Relaxed point defects in C2SSeAl4 (P21)

Each is one defect in a periodic cell, named by the atoms that it adds and removes. Nearby atoms may have rearranged, and its site needn't be the most stable one. Unless it was free, the lattice is the bulk crystal's, which may come from another functional.

One Al vacancy (Al31C16S8Se8, charge -2, atomic moments summing to 0.5 μB), loosely relaxed in r2SCAN:
63
Lattice="-7.1953 -5.8052 6.072 7.1953 -5.8052 -6.072 7.1854 -5.8052 6.085" pbc="T T T"
Al 4.169 -6.796 -3.411
Se 6.291 -5.818 -2.545
Al 5.973 -9.144 -2.304
Al 2.466 -6.339 -0.754
S 2.683 -8.739 -0.568
S 9.91 -8.736 -0.499
S 2.734 -2.937 -0.523
C 6.277 -8.731 -0.432
Al 6.556 -6.803 -0.265
Al 0.688 -3.942 0.246
Al 0.65 -9.676 0.275
Al 7.817 -9.675 0.343
C 0.956 -11.605 0.411
C 8.109 -11.624 0.429
C 0.961 -5.867 0.408
S 4.491 -11.655 0.493
S 11.669 -11.619 0.512
S 4.495 -5.805 0.488
Al 4.76 -9.215 0.721
Al 1.25 -12.041 2.289
Al 8.34 -12.017 2.34
Al 1.252 -6.29 2.293
C 4.298 -8.669 2.428
Se 0.919 -2.906 2.522
C -2.714 -8.725 2.579
Se 0.89 -8.738 2.571
Se 8.017 -8.747 2.594
C -2.748 -2.926 2.624
Al 4.252 -12.593 2.707
Al -3.011 -6.801 2.663
Al 4.163 -6.837 2.682
Al 10.134 -9.668 3.334
Al 3.113 -9.719 3.385
Al 3.008 -3.888 3.407
C 2.731 -11.644 3.487
C 9.891 -11.615 3.472
Se -0.902 -5.81 3.523
C 2.708 -5.807 3.499
Se 6.268 -11.534 3.578
Se 6.285 -5.832 3.553
Al 5.982 -14.951 3.776
Al -1.231 -9.14 3.764
Al 2.435 -12.146 5.34
Al -4.745 -6.334 5.337
Al 2.428 -6.314 5.357
C -0.92 -8.727 5.649
S 2.728 -8.739 5.573
C 6.267 -14.539 5.667
Al 6.577 -12.599 5.743
Al -0.633 -6.791 5.804
Al 6.575 -6.761 5.811
C 6.318 -8.669 5.979
Al 0.636 -9.708 6.332
C 0.925 -11.644 6.485
S 4.472 -11.647 6.584
Al 4.757 -15.027 6.806
Al -2.43 -9.234 6.794
Al 4.708 -9.255 6.857
Al 1.207 -12.147 8.368
Se 0.879 -8.712 8.579
C -2.71 -8.735 8.658
Al 2.95 -9.712 9.476
C 2.692 -11.646 9.552

One interstitial S atom (Al32C16S9Se8, charge -2), loosely relaxed in r2SCAN:
65
Lattice="-7.1953 -5.8052 6.072 7.1953 -5.8052 -6.072 7.1854 -5.8052 6.085" pbc="T T T"
Al 4.184 -6.768 -3.367
Se 6.285 -5.834 -2.508
Al 5.917 -9.182 -2.247
S 1.829 -8.238 -1.16
Al 2.39 -6.168 -0.747
S 9.895 -8.766 -0.488
S 2.709 -2.889 -0.46
C 6.322 -8.766 -0.39
Al 6.577 -6.837 -0.249
Al 7.882 -9.752 0.257
Al 0.596 -9.67 0.266
C 8.203 -11.673 0.411
Al 0.633 -3.84 0.367
C 0.769 -11.668 0.452
S 11.647 -11.658 0.532
S 4.475 -5.902 0.508
C 0.924 -5.745 0.487
S 4.856 -11.895 0.626
S 2.939 -9.945 0.64
Al 5.009 -9.352 0.911
Al 1.21 -12.069 2.297
Al 8.448 -12.069 2.31
Al 1.228 -6.239 2.326
C -2.743 -8.661 2.595
Se 0.832 -8.681 2.588
Se 8.096 -8.706 2.566
C -2.75 -2.904 2.629
Se 0.895 -2.92 2.618
Al 4.234 -12.678 2.699
C 4.634 -8.708 2.717
Al 4.234 -6.822 2.698
Al -3.021 -6.73 2.716
Al 3.056 -9.788 3.115
Al 10.178 -9.608 3.428
Al 3.014 -3.941 3.423
C 2.736 -11.694 3.474
C 9.928 -11.515 3.463
C 2.738 -5.866 3.5
Se 6.341 -11.656 3.617
Se -0.901 -5.815 3.577
Se 6.301 -5.813 3.568
Al -1.262 -9.15 3.739
Al 5.97 -14.969 3.802
Al 6.023 -9.186 3.914
Al 2.469 -12.156 5.35
Al 2.49 -6.409 5.354
S 2.726 -8.801 5.51
Al -4.743 -6.063 5.477
C -0.939 -8.837 5.595
C 6.145 -14.558 5.702
Al 6.669 -12.665 5.817
C 6.239 -8.754 5.768
Al -0.492 -6.949 5.837
Al 6.474 -6.834 5.852
Al 0.632 -9.788 6.208
C 0.949 -11.694 6.49
S 4.477 -11.647 6.609
Al 4.676 -15.025 6.837
Al 4.697 -9.263 6.847
Al -2.434 -9.249 6.793
Se 0.784 -8.759 8.341
Al 1.221 -12.025 8.404
C -2.716 -8.801 8.677
Al 2.863 -9.598 9.449
C 2.686 -11.552 9.617

One interstitial S atom (Al32C16S9Se8, charge -1, atomic moments summing to 0.6 μB), loosely relaxed in r2SCAN:
65
Lattice="-7.1953 -5.8052 6.072 7.1953 -5.8052 -6.072 7.1854 -5.8052 6.085" pbc="T T T"
Al 4.177 -6.78 -3.365
Se 6.284 -5.833 -2.515
Al 5.93 -9.18 -2.245
S 1.955 -8.367 -1.061
Al 2.372 -6.182 -0.737
S 9.898 -8.75 -0.497
S 2.705 -2.903 -0.465
C 6.352 -8.753 -0.394
Al 6.581 -6.822 -0.257
Al 7.903 -9.74 0.246
Al 0.498 -9.707 0.281
C 0.805 -11.659 0.442
C 8.185 -11.665 0.408
S 3.042 -9.87 0.437
Al 0.636 -3.851 0.364
S 11.647 -11.66 0.534
S 4.464 -5.905 0.502
C 0.903 -5.767 0.48
S 4.789 -11.882 0.638
Al 5.075 -9.319 0.934
Al 1.208 -12.068 2.299
Al 8.433 -12.051 2.301
Al 1.224 -6.243 2.325
C -2.737 -8.689 2.599
Se 0.865 -8.705 2.554
Se 8.095 -8.717 2.561
C -2.738 -2.911 2.63
Se 0.899 -2.917 2.611
Al 4.224 -12.676 2.713
C 4.622 -8.708 2.722
Al -3.019 -6.761 2.71
Al 4.23 -6.812 2.699
Al 3.054 -9.741 3.226
Al 10.178 -9.634 3.436
Al 3.009 -3.941 3.417
C 2.733 -11.661 3.46
C 9.906 -11.551 3.479
C 2.729 -5.866 3.499
Se 6.332 -11.656 3.617
Se -0.905 -5.822 3.576
Se 6.299 -5.813 3.567
Al -1.249 -9.158 3.746
Al 5.952 -14.968 3.803
Al 6.026 -9.183 3.915
Al 2.454 -12.135 5.336
Al 2.48 -6.399 5.354
Al -4.741 -6.097 5.43
S 2.719 -8.79 5.531
C -0.934 -8.817 5.608
C 6.128 -14.537 5.697
C 6.251 -8.749 5.767
Al -0.521 -6.918 5.825
Al 6.494 -6.832 5.847
Al 6.579 -12.626 5.859
Al 0.628 -9.763 6.251
C 0.944 -11.672 6.487
S 4.466 -11.642 6.608
Al 4.659 -15.032 6.833
Al -2.439 -9.248 6.793
Al 4.718 -9.255 6.85
Al 1.214 -12.045 8.388
Se 0.8 -8.73 8.418
C -2.722 -8.797 8.676
Al 2.9 -9.651 9.419
C 2.684 -11.587 9.585

One interstitial C atom (Al32C17S8Se8, charge +2), loosely relaxed in r2SCAN:
65
Lattice="-7.1953 -5.8052 6.072 7.1953 -5.8052 -6.072 7.1854 -5.8052 6.085" pbc="T T T"
Al 4.22 -6.815 -3.371
Se 6.311 -5.824 -2.546
Al 5.993 -9.142 -2.319
Al 2.425 -6.367 -0.803
S 2.716 -8.745 -0.523
S 2.718 -2.947 -0.522
C 6.282 -8.73 -0.441
S 9.9 -8.631 -0.397
Al 6.608 -6.8 -0.315
Al 0.633 -9.725 0.194
C 0.866 -5.837 0.237
Al 0.646 -3.899 0.204
Al 7.816 -9.675 0.293
S 4.49 -11.651 0.427
C 0.94 -11.646 0.367
S 4.486 -5.811 0.419
C 8.1 -11.609 0.451
S 11.744 -11.633 0.568
Al 4.768 -9.301 0.652
Al 0.903 -6.491 1.998
Al 1.224 -12.038 2.256
Al 8.402 -12.046 2.333
Al 4.443 -6.922 2.395
Se 0.867 -8.811 2.512
C 4.529 -8.81 2.532
Se 8.1 -8.7 2.541
Se 0.917 -2.929 2.511
Al 4.216 -12.522 2.605
C -2.698 -8.719 2.585
C -2.692 -2.931 2.575
Al -3.001 -6.796 2.658
C 2.611 -6.197 2.949
Al 3.021 -9.699 3.36
Al 10.203 -9.698 3.387
C 2.715 -11.623 3.455
Se 6.283 -11.599 3.478
C 9.92 -11.626 3.456
Se -0.859 -5.827 3.508
Se 6.254 -5.814 3.521
Al 3.009 -3.448 3.527
Al 5.987 -14.939 3.745
Al -1.249 -9.168 3.793
Al 6.003 -9.161 3.773
C 2.877 -5.453 3.936
Al 2.446 -12.063 5.343
Al -4.759 -6.354 5.294
S 2.734 -8.704 5.547
C 6.255 -14.546 5.628
C 6.267 -8.734 5.649
Al 6.483 -12.607 5.679
C -0.928 -8.721 5.654
Al 2.532 -6.383 5.721
Al -0.61 -6.806 5.786
Al 6.58 -6.823 5.795
Al 0.614 -9.687 6.338
C 0.926 -11.604 6.472
S 4.481 -11.628 6.561
Al 4.786 -15.015 6.821
Al -2.45 -9.196 6.78
Al 4.782 -9.248 6.807
Al 1.233 -12.037 8.341
C -2.675 -8.651 8.635
Se 0.906 -8.71 8.597
C 2.709 -11.626 9.534
Al 3.011 -9.704 9.455

One interstitial C atom (Al32C17S8Se8, charge +4), loosely relaxed in r2SCAN:
65
Lattice="-7.1953 -5.8052 6.072 7.1953 -5.8052 -6.072 7.1854 -5.8052 6.085" pbc="T T T"
Al 4.194 -6.804 -3.454
Se 6.263 -5.826 -2.505
Al 5.927 -9.079 -2.29
Al 2.479 -6.48 -0.908
S 2.731 -8.753 -0.503
S 9.93 -8.78 -0.506
S 2.748 -2.904 -0.529
C 6.281 -8.725 -0.409
Al 6.841 -6.897 -0.386
Al 0.655 -9.721 0.251
Al 7.837 -9.71 0.269
Al 0.755 -3.727 0.324
C 0.94 -11.635 0.429
C 8.116 -11.641 0.363
S 11.673 -11.638 0.423
S 4.51 -11.628 0.549
S 4.131 -5.709 0.617
Al 4.794 -9.244 0.745
C 1.303 -5.785 0.687
C 2.487 -5.712 1.556
Al 8.421 -12.077 2.251
Al 1.247 -12.024 2.31
Se 8.107 -8.717 2.511
Al 0.799 -6.471 2.541
Se 0.879 -8.811 2.574
C 4.54 -8.769 2.616
C -2.709 -8.747 2.579
C -2.723 -2.916 2.569
Se 0.883 -2.886 2.583
Al 4.231 -12.551 2.71
Al 4.358 -6.884 2.695
Al -3.071 -6.843 2.681
C 2.625 -5.79 3.018
C 9.901 -11.631 3.416
Al 3.053 -9.712 3.414
Al 10.18 -9.704 3.366
Al 2.997 -3.707 3.382
C 2.736 -11.619 3.495
Se 6.39 -11.61 3.632
Se 6.293 -5.776 3.557
Se -1.093 -5.765 3.659
Al 6.012 -14.906 3.778
Al -1.271 -9.182 3.806
Al 6.05 -9.164 3.802
Al 2.522 -12.12 5.346
Al -4.755 -6.314 5.345
Al 2.453 -6.404 5.429
S 2.741 -8.713 5.54
C 6.304 -14.528 5.684
C 6.323 -8.752 5.686
C -0.931 -8.747 5.665
Al 6.511 -12.624 5.838
Al 6.594 -6.808 5.817
Al -0.662 -6.822 5.85
Al 0.629 -9.706 6.331
C 1.006 -11.623 6.482
S 4.548 -11.633 6.623
Al 4.778 -15.048 6.817
Al 4.803 -9.229 6.82
Al -2.443 -9.083 6.815
Al 1.22 -12.056 8.372
Se 0.905 -8.72 8.582
C -2.678 -8.673 8.683
Al 2.988 -9.711 9.438
C 2.681 -11.629 9.569

One interstitial C atom (Al32C17S8Se8, charge -2), loosely relaxed in r2SCAN:
65
Lattice="-7.1953 -5.8052 6.072 7.1953 -5.8052 -6.072 7.1854 -5.8052 6.085" pbc="T T T"
Al 4.177 -6.821 -3.365
Se 6.327 -5.787 -2.616
Al 5.914 -9.18 -2.238
Al 2.375 -6.489 -0.689
S 2.531 -8.94 -0.617
S 9.857 -8.736 -0.45
S 2.661 -2.947 -0.48
C 6.202 -8.61 -0.386
Al 6.662 -6.703 -0.336
Al 0.565 -9.77 0.267
Al 7.696 -9.664 0.334
C 0.818 -5.829 0.345
S 4.844 -5.473 0.319
Al 0.582 -3.923 0.29
C 0.89 -11.69 0.407
S 4.425 -11.74 0.495
S 11.633 -11.666 0.542
C 8.054 -11.588 0.47
Al 4.553 -8.573 0.747
C 3.663 -6.721 0.83
Al 1.769 -6.307 1.953
Al 1.213 -12.095 2.278
Al 8.39 -12.049 2.335
Se 0.947 -8.684 2.487
C -2.728 -8.753 2.626
Se 8.074 -8.743 2.59
C -2.749 -2.945 2.61
Se 0.874 -2.941 2.569
Al 4.167 -12.574 2.655
C 4.492 -8.796 2.714
Al -3 -6.814 2.721
Al 4.139 -6.875 2.788
Al 2.989 -9.733 3.415
Al 2.992 -3.878 3.448
C 2.681 -11.652 3.488
C 9.888 -11.679 3.541
Al 10.201 -9.747 3.489
Se -0.94 -5.801 3.55
Se 6.262 -5.831 3.525
Se 6.269 -11.667 3.561
C 2.726 -5.787 3.585
Al 5.926 -14.966 3.802
Al 5.953 -9.224 3.844
Al -1.196 -9.112 3.777
Al -4.768 -6.344 5.35
Al 2.469 -12.147 5.352
Al 2.356 -6.292 5.394
C -0.89 -8.677 5.643
S 2.68 -8.724 5.601
C 6.192 -14.579 5.696
C 6.224 -8.747 5.706
Al 6.489 -12.641 5.845
Al 6.523 -6.828 5.808
Al -0.682 -6.74 5.788
Al 0.626 -9.682 6.349
C 1.003 -11.602 6.489
S 4.451 -11.66 6.597
Al 4.694 -15.071 6.845
Al 4.717 -9.247 6.833
Al -2.419 -9.074 6.82
Al 1.207 -12.086 8.359
Se 0.855 -8.731 8.608
C -2.744 -8.691 8.706
Al 2.953 -9.767 9.45
C 2.672 -11.686 9.551

One interstitial C atom (Al32C17S8Se8, charge -4), loosely relaxed in r2SCAN:
65
Lattice="-7.1953 -5.8052 6.072 7.1953 -5.8052 -6.072 7.1854 -5.8052 6.085" pbc="T T T"
Al 4.202 -6.755 -3.367
Se 6.294 -5.832 -2.521
Al 5.968 -9.116 -2.295
Al 2.432 -6.152 -0.78
S 2.661 -8.354 -0.726
S 9.892 -8.767 -0.455
S 2.708 -2.901 -0.478
C 6.16 -8.77 -0.388
Al 6.509 -6.827 -0.245
C 0.538 -11.771 0.332
Al 7.733 -9.73 0.283
Al 0.604 -3.829 0.301
C 8.192 -11.63 0.41
Al 0.798 -9.794 0.362
C 0.938 -5.749 0.439
S 11.603 -11.63 0.515
S 4.468 -5.772 0.508
S 4.896 -11.926 0.592
Al 4.484 -9.414 0.678
C 2.714 -10.471 0.895
Al 1.559 -11.875 1.975
Al 8.442 -12.012 2.288
Al 1.216 -6.2 2.312
Se 0.924 -2.874 2.544
C -2.7 -8.675 2.62
C 4.514 -8.689 2.553
Se 8.057 -8.697 2.565
Al 4.172 -6.807 2.635
C -2.708 -2.893 2.572
Al 4.25 -12.646 2.683
Se 0.832 -8.612 2.651
Al 3.006 -9.891 2.788
Al -3.007 -6.742 2.772
C 9.91 -11.506 3.437
Al 10.176 -9.599 3.415
Al 2.999 -3.899 3.428
C 2.77 -11.705 3.544
C 2.722 -5.828 3.496
Se 6.245 -5.812 3.511
Se 6.339 -11.647 3.607
Se -0.887 -5.778 3.568
Al -1.219 -9.196 3.8
Al 5.872 -9.203 3.78
Al 5.998 -14.973 3.855
Al 2.436 -12.176 5.378
Al 2.471 -6.376 5.356
Al -4.848 -5.978 5.541
S 2.697 -8.744 5.62
C 6.342 -14.553 5.732
C -0.875 -8.83 5.662
C 6.156 -8.837 5.65
Al -0.47 -6.927 5.836
Al 6.308 -6.919 5.753
Al 6.624 -12.621 5.867
Al 0.683 -9.76 6.321
C 0.92 -11.693 6.532
S 4.472 -11.681 6.65
Al 4.81 -15.027 6.85
Al 4.658 -9.272 6.804
Al -2.415 -9.178 6.829
Al 1.216 -12.028 8.442
Se 0.876 -8.699 8.584
C -2.685 -8.775 8.729
Al 2.982 -9.6 9.512
C 2.694 -11.545 9.649

One interstitial C atom (Al32C17S8Se8, charge +1, atomic moments summing to 0.5 μB), loosely relaxed in r2SCAN:
65
Lattice="-7.1953 -5.8052 6.072 7.1953 -5.8052 -6.072 7.1854 -5.8052 6.085" pbc="T T T"
Al 4.232 -6.812 -3.363
Se 6.317 -5.818 -2.524
Al 5.994 -9.15 -2.32
Al 2.429 -6.36 -0.805
S 2.725 -8.746 -0.521
S 2.72 -2.949 -0.526
C 6.3 -8.737 -0.443
S 9.905 -8.603 -0.379
Al 6.602 -6.801 -0.293
Al 0.633 -9.716 0.201
C 0.844 -5.829 0.178
Al 0.635 -3.897 0.175
Al 7.843 -9.685 0.284
S 4.496 -11.667 0.421
C 0.942 -11.64 0.364
S 4.485 -5.832 0.436
C 8.132 -11.618 0.455
S 11.783 -11.631 0.619
Al 4.792 -9.318 0.656
Al 0.96 -6.384 1.969
Al 8.411 -12.052 2.332
Al 1.215 -12.033 2.257
Al 4.338 -6.972 2.447
C 4.547 -8.856 2.523
Se 0.873 -8.763 2.494
Se 8.106 -8.708 2.549
Se 0.893 -2.919 2.485
Al 4.196 -12.539 2.61
C -2.689 -8.712 2.592
C -2.695 -2.931 2.574
Al -2.996 -6.789 2.66
C 2.612 -6.177 2.921
Al 3.014 -9.695 3.349
Al 10.213 -9.698 3.385
C 2.703 -11.62 3.459
Se 6.27 -11.619 3.464
C 9.928 -11.626 3.456
Se -0.858 -5.818 3.499
Se 6.231 -5.831 3.502
Al 2.965 -3.517 3.542
Al 5.952 -14.966 3.748
Al -1.227 -9.152 3.791
Al 6.003 -9.181 3.762
C 2.867 -5.433 3.976
Al -4.754 -6.349 5.297
Al 2.441 -12.061 5.351
S 2.738 -8.7 5.545
C 6.248 -14.555 5.624
C 6.259 -8.725 5.634
Al 6.478 -12.617 5.66
C -0.926 -8.72 5.663
Al 2.585 -6.339 5.685
Al -0.582 -6.805 5.786
Al 6.577 -6.809 5.777
Al 0.62 -9.683 6.347
C 0.924 -11.6 6.486
S 4.484 -11.62 6.56
Al 4.784 -15.015 6.826
Al -2.451 -9.217 6.797
Al 4.777 -9.238 6.797
Al 1.221 -12.039 8.355
C -2.714 -8.666 8.647
Se 0.903 -8.716 8.61
C 2.708 -11.625 9.535
Al 3.01 -9.703 9.459

One interstitial C atom (Al32C17S8Se8, charge +3, atomic moments summing to 0.5 μB), loosely relaxed in r2SCAN:
65
Lattice="-7.1953 -5.8052 6.072 7.1953 -5.8052 -6.072 7.1854 -5.8052 6.085" pbc="T T T"
Al 4.185 -6.799 -3.459
Se 6.256 -5.829 -2.512
Al 5.934 -9.08 -2.293
Al 2.473 -6.443 -0.867
S 9.93 -8.765 -0.505
S 2.727 -8.745 -0.498
S 2.746 -2.906 -0.52
C 6.276 -8.727 -0.41
Al 6.748 -6.864 -0.339
Al 0.655 -9.729 0.249
C 8.139 -11.637 0.332
Al 7.843 -9.702 0.256
Al 0.744 -3.757 0.334
C 0.945 -11.642 0.43
S 11.658 -11.646 0.411
S 4.513 -11.631 0.554
S 4.214 -5.74 0.613
Al 4.791 -9.247 0.744
C 1.281 -5.74 0.683
C 2.502 -5.585 1.596
Al 8.436 -12.067 2.228
Al 1.246 -12.034 2.315
Se 8.1 -8.719 2.521
Al 0.836 -6.48 2.52
Se 0.883 -8.815 2.575
C 4.532 -8.776 2.618
C -2.709 -8.742 2.575
C -2.722 -2.914 2.567
Se 0.884 -2.873 2.589
Al 4.229 -12.567 2.715
Al 4.304 -6.889 2.713
Al -3.06 -6.832 2.666
C 2.627 -5.778 3.113
C 9.898 -11.625 3.429
Al 3.053 -9.722 3.429
Al 10.183 -9.696 3.378
Al 2.988 -3.751 3.366
C 2.734 -11.629 3.502
Se 6.275 -5.799 3.549
Se 6.397 -11.625 3.629
Se -1.05 -5.782 3.621
Al 5.999 -14.914 3.784
Al -1.273 -9.182 3.805
Al 6.042 -9.174 3.806
Al 2.439 -6.369 5.282
Al -4.748 -6.324 5.346
Al 2.495 -12.143 5.351
S 2.737 -8.716 5.543
C 6.306 -14.534 5.684
C -0.926 -8.741 5.662
C 6.319 -8.749 5.686
Al -0.651 -6.816 5.837
Al 6.588 -6.808 5.819
Al 6.595 -12.632 5.871
Al 0.636 -9.699 6.33
C 0.982 -11.622 6.486
S 4.562 -11.643 6.606
Al 4.775 -15.051 6.807
Al 4.798 -9.235 6.814
Al -2.439 -9.136 6.813
Al 1.214 -12.053 8.374
Se 0.903 -8.715 8.588
C -2.683 -8.686 8.678
Al 2.99 -9.705 9.444
C 2.684 -11.627 9.567

One interstitial C atom (Al32C17S8Se8, charge -1, atomic moments summing to 0.6 μB), loosely relaxed in r2SCAN:
65
Lattice="-7.1953 -5.8052 6.072 7.1953 -5.8052 -6.072 7.1854 -5.8052 6.085" pbc="T T T"
Al 4.175 -6.814 -3.362
Se 6.317 -5.787 -2.594
Al 5.92 -9.183 -2.24
Al 2.297 -6.442 -0.713
S 2.565 -8.87 -0.596
S 9.864 -8.747 -0.467
S 2.662 -2.944 -0.488
C 6.211 -8.632 -0.38
Al 6.692 -6.739 -0.333
Al 0.567 -9.749 0.266
Al 7.717 -9.677 0.323
S 4.807 -5.54 0.329
Al 0.575 -3.905 0.302
C 0.893 -11.668 0.411
C 0.793 -5.815 0.36
S 4.431 -11.72 0.494
S 11.632 -11.663 0.536
C 8.07 -11.601 0.452
Al 4.59 -8.647 0.779
C 3.674 -6.741 0.836
Al 1.655 -6.329 2
Al 1.213 -12.086 2.285
Al 8.392 -12.051 2.323
Se 0.943 -8.698 2.497
Al 4.168 -12.581 2.647
C -2.728 -8.741 2.614
Se 8.075 -8.738 2.58
C -2.741 -2.936 2.613
Se 0.877 -2.935 2.569
C 4.497 -8.814 2.734
Al -2.996 -6.801 2.718
Al 4.163 -6.914 2.855
Al 2.989 -9.748 3.432
Al 2.991 -3.879 3.429
C 2.684 -11.663 3.492
C 9.882 -11.661 3.537
Al 10.191 -9.727 3.461
Se -0.917 -5.808 3.54
C 2.728 -5.802 3.547
Se 6.267 -5.829 3.526
Se 6.27 -11.669 3.553
Al 5.932 -14.962 3.789
Al -1.204 -9.105 3.768
Al 5.974 -9.234 3.855
Al 2.474 -12.151 5.357
Al -4.765 -6.335 5.354
Al 2.372 -6.311 5.38
C -0.905 -8.69 5.642
S 2.679 -8.727 5.6
C 6.195 -14.57 5.684
C 6.226 -8.734 5.709
Al 6.467 -12.631 5.839
Al 6.528 -6.814 5.815
Al -0.676 -6.746 5.783
Al 0.626 -9.682 6.348
C 1.003 -11.603 6.495
S 4.449 -11.65 6.597
Al 4.697 -15.065 6.836
Al 4.72 -9.239 6.837
Al -2.455 -9.046 6.783
Al 1.217 -12.078 8.367
Se 0.863 -8.729 8.608
C -2.74 -8.708 8.679
Al 2.962 -9.749 9.453
C 2.68 -11.667 9.562

One interstitial Se atom (Al32C16S8Se9, charge -2), relaxed in r2SCAN:
65
Lattice="-7.1953 -5.8052 6.072 7.1953 -5.8052 -6.072 7.1854 -5.8052 6.085" pbc="T T T"
Al 4.175 -6.772 -3.344
Se 6.29 -5.823 -2.527
Al 5.911 -9.192 -2.231
S 1.79 -8.208 -1.144
Al 2.387 -6.148 -0.74
S 9.909 -8.747 -0.502
S 2.702 -2.846 -0.461
C 6.369 -8.756 -0.395
Al 6.572 -6.828 -0.278
Al 7.923 -9.754 0.231
Al 0.549 -9.686 0.256
C 0.678 -11.685 0.443
C 8.279 -11.66 0.404
Al 0.608 -3.829 0.386
Se 2.989 -10.118 0.514
S 4.478 -5.875 0.495
C 0.935 -5.723 0.507
S 11.631 -11.648 0.551
S 5.099 -11.861 0.796
Al 5.117 -9.395 0.937
Al 1.209 -12.077 2.273
Al 8.446 -12.041 2.314
Al 1.225 -6.222 2.34
C -2.74 -8.655 2.596
Se 0.865 -8.684 2.556
Se 8.073 -8.712 2.551
Se 0.889 -2.91 2.627
Al 4.258 -12.669 2.73
C 4.625 -8.711 2.705
Al 4.235 -6.819 2.673
Al -3.034 -6.727 2.71
C -2.77 -2.912 2.66
Al 3.061 -9.783 3.165
Al 10.176 -9.595 3.417
Al 3.011 -3.94 3.411
C 2.73 -11.694 3.467
C 9.928 -11.498 3.474
C 2.748 -5.866 3.492
Se -0.91 -5.819 3.604
Se 6.289 -5.811 3.559
Se 6.355 -11.647 3.682
Al -1.248 -9.138 3.729
Al 5.96 -14.962 3.8
Al 6 -9.191 3.928
Al 2.467 -12.148 5.344
Al 2.534 -6.403 5.345
Al -4.951 -6.205 5.351
S 2.728 -8.804 5.509
C -0.924 -8.822 5.584
C 6.128 -14.547 5.699
Al 6.693 -12.663 5.835
C 6.207 -8.762 5.784
Al -0.406 -6.952 5.853
Al 6.393 -6.844 5.858
Al 0.634 -9.779 6.213
C 0.935 -11.684 6.458
S 4.471 -11.649 6.616
Al 4.667 -15.013 6.837
Al -2.415 -9.21 6.794
Al 4.677 -9.279 6.875
Al 1.189 -12.042 8.352
Se 0.783 -8.737 8.363
C -2.722 -8.793 8.677
Al 2.842 -9.615 9.486
C 2.634 -11.58 9.563

One interstitial Se atom (Al32C16S8Se9, charge -1, atomic moments summing to 0.6 μB), loosely relaxed in r2SCAN:
65
Lattice="-7.1953 -5.8052 6.072 7.1953 -5.8052 -6.072 7.1854 -5.8052 6.085" pbc="T T T"
Al 4.165 -6.788 -3.344
Se 6.28 -5.826 -2.538
Al 5.916 -9.189 -2.224
S 1.894 -8.334 -1.041
Al 2.368 -6.175 -0.722
S 9.912 -8.738 -0.503
S 2.695 -2.851 -0.467
C 6.398 -8.739 -0.397
Al 6.582 -6.811 -0.29
Al 7.94 -9.743 0.225
Se 3.139 -10.033 0.317
Al 0.471 -9.708 0.27
C 0.74 -11.666 0.432
C 8.241 -11.658 0.406
Al 0.615 -3.841 0.386
S 11.632 -11.658 0.549
S 4.468 -5.886 0.493
C 0.911 -5.748 0.505
S 5.009 -11.833 0.792
Al 5.19 -9.333 0.977
Al 1.212 -12.07 2.281
Al 8.435 -12.044 2.308
Al 1.223 -6.234 2.341
Se 0.885 -8.71 2.532
C -2.742 -8.686 2.598
Se 8.079 -8.728 2.56
Se 0.891 -2.909 2.619
Al 4.252 -12.667 2.746
C 4.619 -8.701 2.723
Al -3.04 -6.763 2.695
Al 4.229 -6.804 2.686
C -2.762 -2.923 2.659
Al 3.061 -9.739 3.25
Al 10.176 -9.631 3.431
Al 3.009 -3.935 3.41
C 2.734 -11.66 3.45
C 9.905 -11.542 3.495
C 2.735 -5.86 3.497
Se -0.922 -5.826 3.587
Se 6.288 -5.812 3.56
Se 6.355 -11.651 3.681
Al -1.245 -9.152 3.735
Al 5.952 -14.961 3.8
Al 6.009 -9.187 3.936
Al 2.453 -12.131 5.326
Al -4.932 -6.218 5.304
Al 2.513 -6.396 5.35
S 2.723 -8.793 5.528
C -0.93 -8.801 5.592
C 6.109 -14.533 5.698
C 6.226 -8.751 5.786
Al -0.46 -6.916 5.832
Al 6.605 -12.631 5.878
Al 6.426 -6.832 5.858
Al 0.625 -9.754 6.24
C 0.934 -11.66 6.45
S 4.464 -11.643 6.612
Al 4.649 -15.027 6.833
Al -2.422 -9.219 6.792
Al 4.699 -9.268 6.878
Al 1.18 -12.06 8.332
Se 0.792 -8.725 8.407
C -2.723 -8.788 8.673
C 2.633 -11.609 9.523
Al 2.87 -9.659 9.463

One interstitial Al atom (Al33C16S8Se8, charge +3), loosely relaxed in r2SCAN:
65
Lattice="-7.1953 -5.8052 6.072 7.1953 -5.8052 -6.072 7.1854 -5.8052 6.085" pbc="T T T"
Al 4.159 -6.82 -3.398
Se 6.224 -5.798 -2.523
Al 5.951 -9.172 -2.279
Al 2.432 -6.295 -0.723
S 9.908 -8.692 -0.541
S 2.707 -2.954 -0.514
S 2.716 -8.81 -0.448
C 6.321 -8.702 -0.433
Al 6.576 -6.771 -0.283
Al 0.513 -9.641 0.204
Al 0.632 -3.907 0.232
Al 7.863 -9.683 0.254
C 8.156 -11.61 0.415
C 0.919 -5.83 0.408
C 1.059 -11.566 0.495
S 4.45 -11.631 0.478
S 11.71 -11.625 0.52
S 4.492 -5.845 0.505
Al 4.881 -9.115 0.733
Al 2.641 -10.615 1.44
Al 8.408 -12.051 2.297
Al 1.224 -6.223 2.288
Al 1.012 -12.238 2.42
Se 0.922 -8.72 2.536
Se 8.089 -8.715 2.521
Se 0.884 -2.983 2.546
C 4.428 -8.754 2.591
C -2.725 -8.726 2.569
Al -3.011 -6.804 2.63
C -2.715 -2.934 2.609
Al 4.244 -12.638 2.695
Al 4.18 -6.773 2.667
C 2.68 -11.525 3.318
Al 10.187 -9.715 3.383
Al 3.024 -3.908 3.401
Se 6.274 -11.6 3.526
C 9.885 -11.643 3.496
Se -0.912 -5.834 3.527
C 2.71 -5.826 3.483
Se 6.313 -5.827 3.548
Al 3.01 -9.539 3.668
Al 5.965 -14.954 3.757
Al -1.254 -9.123 3.769
Al 5.997 -9.14 3.777
Al -4.766 -6.458 5.219
Al 2.445 -12.102 5.294
Al 2.477 -6.278 5.355
C 6.196 -14.499 5.635
C -0.929 -8.717 5.649
S 2.714 -8.688 5.693
C 6.283 -8.691 5.667
Al -0.507 -6.824 5.745
Al 6.545 -12.577 5.794
Al 6.576 -6.758 5.821
C 0.943 -11.611 6.433
Al 0.601 -9.695 6.369
S 4.47 -11.616 6.53
Al 4.714 -15.026 6.797
Al -2.434 -9.228 6.79
Al 4.8 -9.23 6.845
Al 1.222 -12.062 8.312
C -2.719 -8.738 8.649
Se 0.888 -8.714 8.63
C 2.691 -11.647 9.512
Al 2.988 -9.729 9.454
